Relaxed structures: Fm-3m LiCl(100) on P42/mnm CoF2(100)

6 cells of LiCl(100) on 5 of CoF2(100), with [01-3] along [012]; the film is strained by −1.1% and −3.9% in the plane and +2.0% along its normal. The learned potential PET-MAD placed the film on the substrate, for up to three pairs of terminations. DFT then relaxed up to 6 Å on each side of the interface, with the rest of the substrate held and the rest of the film rigid, and the same atoms of each slab alone.

The interface (48 Cl, 40 Co, 80 F and 48 Li atoms), relaxed in r2SCAN+rVV10:
216
Lattice="-6.3578 4.6316 0 -3.1789 -9.2633 0 0 0 53.76" pbc="T T F"
F -3.182 -7.568 7.367
F -6.36 -2.936 7.367
F -3.181 -2.936 7.367
F -6.36 1.695 7.367
F -3.181 1.695 7.367
Co -4.77 -6.991 8.322
Co -7.949 -2.359 8.322
Co -4.77 -2.359 8.322
Co -1.591 -2.359 8.322
Co -4.77 2.273 8.322
F -6.358 -5.931 9.199
F -3.179 -5.931 9.199
F -6.358 -1.3 9.199
F -3.179 -1.3 9.199
F -6.358 3.332 9.199
F -7.948 -3.67 9.819
F -4.769 -3.67 9.819
F -1.59 -3.67 9.819
F -4.769 0.962 9.819
F -1.59 0.962 9.819
Co -3.179 -9.261 10.699
Co -6.358 -4.629 10.699
Co -3.179 -4.629 10.699
Co -6.358 0.003 10.699
Co -3.179 0.003 10.699
F -7.948 -5.559 11.598
F -4.77 -5.559 11.598
F -7.948 -0.928 11.598
F -4.77 -0.928 11.598
F -1.591 -0.928 11.598
F -3.179 -7.87 12.134
F -6.358 -3.238 12.134
F -3.179 -3.239 12.134
F -6.358 1.393 12.134
F -3.179 1.393 12.134
Co -4.768 -6.947 13.04
Co -7.947 -2.316 13.04
Co -4.768 -2.316 13.04
Co -1.589 -2.316 13.04
Co -4.768 2.316 13.04
F -6.358 -6.037 13.95
F -3.179 -6.037 13.95
F -6.358 -1.406 13.95
F -3.179 -1.405 13.95
F -6.358 3.226 13.95
F -7.947 -3.721 14.446
F -4.768 -3.721 14.446
F -1.589 -3.721 14.446
F -4.768 0.91 14.446
F -1.589 0.91 14.446
Co -6.358 -4.632 15.356
Co -3.179 -4.632 15.356
Co -6.358 0 15.356
Co -3.179 0 15.356
Co 0 0 15.356
F -7.947 -5.542 16.266
F -4.768 -5.542 16.266
F -7.947 -0.91 16.266
F -4.768 -0.91 16.266
F -1.589 -0.91 16.266
F -3.179 -7.858 16.761
F -6.358 -3.226 16.761
F -3.179 -3.226 16.761
F -6.358 1.405 16.761
F -3.179 1.405 16.761
Co -4.768 -6.947 17.672
Co -7.947 -2.316 17.672
Co -4.768 -2.316 17.672
Co -1.589 -2.316 17.672
Co -4.768 2.316 17.672
F -6.358 -6.037 18.582
F -3.179 -6.037 18.582
F -6.358 -1.406 18.582
F -3.179 -1.405 18.582
F -6.358 3.226 18.582
F -7.947 -3.721 19.077
F -4.768 -3.721 19.077
F -1.589 -3.721 19.077
F -4.768 0.91 19.077
F -1.589 0.91 19.077
Co -6.358 -4.632 19.988
Co -3.179 -4.632 19.988
Co -6.358 0 19.988
Co -3.179 0 19.988
Co 0 0 19.988
F -4.768 -5.556 20.843
F -7.951 -5.573 20.874
F -7.94 -0.914 20.884
F -4.77 -0.922 20.901
F -1.591 -0.939 20.901
F -3.133 -7.871 21.425
F -3.182 1.38 21.415
F -3.2 -3.259 21.455
F -6.341 -3.23 21.454
F -6.38 1.349 21.459
Co -4.758 -6.931 22.252
Co -7.904 -2.253 22.345
Co -4.78 2.29 22.316
Co -1.607 -2.353 22.36
Co -4.767 -2.282 22.377
F -6.365 -5.967 23.1
F -3.182 -5.968 23.13
F -3.162 -1.349 23.216
F -6.37 3.27 23.157
F -6.318 -1.313 23.307
F -7.895 -3.602 23.82
F -4.748 1.01 23.844
F -1.581 1.061 23.751
F -1.652 -3.693 23.898
F -4.753 -3.619 23.88
Co -6.357 -4.712 24.628
Co -9.503 -4.582 24.568
Co -3.204 -4.772 24.721
Co -3.113 0.025 24.668
Co -6.37 0.032 24.87
F -7.985 -5.466 25.494
F -4.838 -5.501 25.507
F -1.479 -0.619 25.53
F -8.031 -1.077 25.557
F -4.593 -0.59 25.749
Cl -6.72 1.168 26.893
Li -5.659 3.286 27.175
Li -7.948 -1.493 27.43
Li -4.584 -0.054 27.65
Cl -8.75 -3.725 27.894
Cl -5.649 -2.229 28.078
Cl -3.641 2.43 28.057
Cl -3.651 -5.117 28.21
Cl -2.37 -0.743 28.29
Li -4.646 -7.762 28.41
Li -6.08 -4.575 28.401
Li -3.33 -2.821 28.496
Li -3.943 2.408 30.702
Cl -4.654 -7.587 30.802
Li -3.792 -5.295 30.804
Cl -6.26 -4.518 30.775
Li -8.646 -3.754 30.777
Li -5.546 -2.141 30.806
Cl -7.843 -1.411 30.833
Li -2.281 -0.657 30.753
Cl -4.715 0.125 30.77
Cl -6.258 3.192 30.783
Cl -3.091 -2.965 30.864
Li -7.015 0.898 31.013
Li -4.674 -7.598 33.403
Cl -3.88 -5.282 33.403
Li -6.264 -4.51 33.403
Cl -8.648 -3.738 33.403
Li -3.085 -2.966 33.403
Cl -5.469 -2.194 33.403
Li -7.853 -1.422 33.403
Cl -2.29 -0.65 33.403
Li -4.674 0.122 33.403
Cl -7.059 0.894 33.403
Cl -3.88 2.437 33.403
Li -6.264 3.209 33.403
Cl -4.674 -7.598 35.995
Li -3.88 -5.282 35.995
Cl -6.264 -4.51 35.995
Li -8.648 -3.738 35.995
Cl -3.085 -2.966 35.995
Li -5.469 -2.194 35.995
Cl -7.853 -1.422 35.995
Li -2.29 -0.65 35.995
Cl -4.674 0.122 35.995
Li -7.059 0.894 35.995
Li -3.88 2.437 35.995
Cl -6.264 3.209 35.995
Li -4.674 -7.598 38.587
Cl -3.88 -5.282 38.587
Li -6.264 -4.51 38.587
Cl -8.648 -3.738 38.587
Li -3.085 -2.966 38.587
Cl -5.469 -2.194 38.587
Li -7.853 -1.422 38.587
Cl -2.29 -0.65 38.587
Li -4.674 0.122 38.587
Cl -7.059 0.894 38.587
Cl -3.88 2.437 38.587
Li -6.264 3.209 38.587
Cl -4.674 -7.598 41.178
Li -3.88 -5.282 41.178
Cl -6.264 -4.51 41.178
Li -8.648 -3.738 41.178
Cl -3.085 -2.966 41.178
Li -5.469 -2.194 41.178
Cl -7.853 -1.422 41.178
Li -2.29 -0.65 41.178
Cl -4.674 0.122 41.178
Li -7.059 0.894 41.178
Li -3.88 2.437 41.178
Cl -6.264 3.209 41.178
Cl -3.88 -5.284 43.74
Cl -8.648 -3.74 43.74
Cl -5.469 -2.196 43.74
Cl -2.29 -0.652 43.74
Cl -7.059 0.892 43.74
Cl -3.88 2.436 43.74
Li -4.667 -7.597 43.807
Li -6.256 -4.509 43.807
Li -3.077 -2.965 43.807
Li -7.845 -1.422 43.807
Li -4.666 0.122 43.807
Li -6.256 3.21 43.807
Li -3.876 -5.283 46.193
Li -8.644 -3.739 46.193
Li -5.465 -2.195 46.193
Li -2.286 -0.651 46.193
Li -7.055 0.893 46.193
Li -3.876 2.437 46.193
Cl -4.672 -7.6 46.38
Cl -6.262 -4.513 46.38
Cl -3.083 -2.969 46.38
Cl -7.851 -1.425 46.38
Cl -4.672 0.119 46.38
Cl -6.262 3.207 46.38

The strained slab of Fm-3m LiCl(100) alone (48 Cl and 48 Li atoms), relaxed in r2SCAN+rVV10:
96
Lattice="-6.3578 4.6316 0 -3.1789 -9.2633 0 0 0 32" pbc="T T F"
Cl -3.885 -5.288 6.912
Cl -8.643 -3.741 6.909
Cl -5.47 -2.196 6.905
Cl -2.287 -0.652 6.907
Cl -7.065 0.887 6.908
Cl -3.885 2.431 6.905
Li -4.677 -7.601 7.107
Li -6.279 -4.514 7.107
Li -3.088 -2.967 7.104
Li -7.853 -1.426 7.108
Li -4.674 0.117 7.107
Li -6.264 3.205 7.108
Li -3.881 -5.277 9.463
Li -8.649 -3.739 9.474
Li -5.47 -2.197 9.463
Li -2.287 -0.653 9.472
Li -7.056 0.888 9.465
Li -3.879 2.432 9.472
Cl -4.677 -7.603 9.554
Cl -6.266 -4.513 9.553
Cl -3.088 -2.968 9.551
Cl -7.856 -1.425 9.552
Cl -4.676 0.117 9.551
Cl -6.263 3.206 9.552
Li -4.676 -7.599 12.117
Cl -3.882 -5.283 12.117
Li -6.266 -4.511 12.117
Cl -8.65 -3.739 12.117
Li -3.087 -2.967 12.117
Cl -5.471 -2.195 12.117
Li -7.855 -1.424 12.117
Cl -2.292 -0.651 12.117
Li -4.676 0.12 12.117
Cl -7.06 0.892 12.117
Cl -3.882 2.436 12.117
Li -6.266 3.208 12.117
Cl -4.676 -7.599 14.709
Li -3.882 -5.283 14.709
Cl -6.266 -4.511 14.709
Li -8.65 -3.739 14.709
Cl -3.087 -2.967 14.709
Li -5.471 -2.195 14.709
Cl -7.855 -1.424 14.709
Li -2.292 -0.651 14.709
Cl -4.676 0.12 14.709
Li -7.06 0.892 14.709
Li -3.882 2.436 14.709
Cl -6.266 3.208 14.709
Li -4.676 -7.599 17.301
Cl -3.882 -5.283 17.301
Li -6.266 -4.511 17.301
Cl -8.65 -3.739 17.301
Li -3.087 -2.967 17.301
Cl -5.471 -2.195 17.301
Li -7.855 -1.424 17.301
Cl -2.292 -0.651 17.301
Li -4.676 0.12 17.301
Cl -7.06 0.892 17.301
Cl -3.882 2.436 17.301
Li -6.266 3.208 17.301
Cl -4.676 -7.599 19.893
Li -3.882 -5.283 19.893
Cl -6.266 -4.511 19.893
Li -8.65 -3.739 19.893
Cl -3.087 -2.967 19.893
Li -5.471 -2.195 19.893
Cl -7.855 -1.424 19.893
Li -2.292 -0.651 19.893
Cl -4.676 0.12 19.893
Li -7.06 0.892 19.893
Li -3.882 2.436 19.893
Cl -6.266 3.208 19.893
Li -4.668 -7.598 22.522
Cl -3.882 -5.285 22.455
Li -6.258 -4.511 22.522
Cl -8.65 -3.741 22.455
Li -3.079 -2.967 22.522
Cl -5.471 -2.197 22.455
Li -7.847 -1.423 22.522
Cl -2.292 -0.653 22.455
Li -4.668 0.121 22.522
Cl -7.061 0.89 22.455
Cl -3.882 2.434 22.455
Li -6.258 3.209 22.522
Li -3.878 -5.284 24.907
Li -8.646 -3.74 24.907
Li -5.467 -2.196 24.907
Li -2.288 -0.652 24.907
Li -7.056 0.892 24.907
Li -3.878 2.436 24.907
Cl -4.674 -7.602 25.095
Cl -6.263 -4.514 25.095
Cl -3.085 -2.97 25.095
Cl -7.853 -1.426 25.095
Cl -4.674 0.118 25.095
Cl -6.263 3.205 25.095
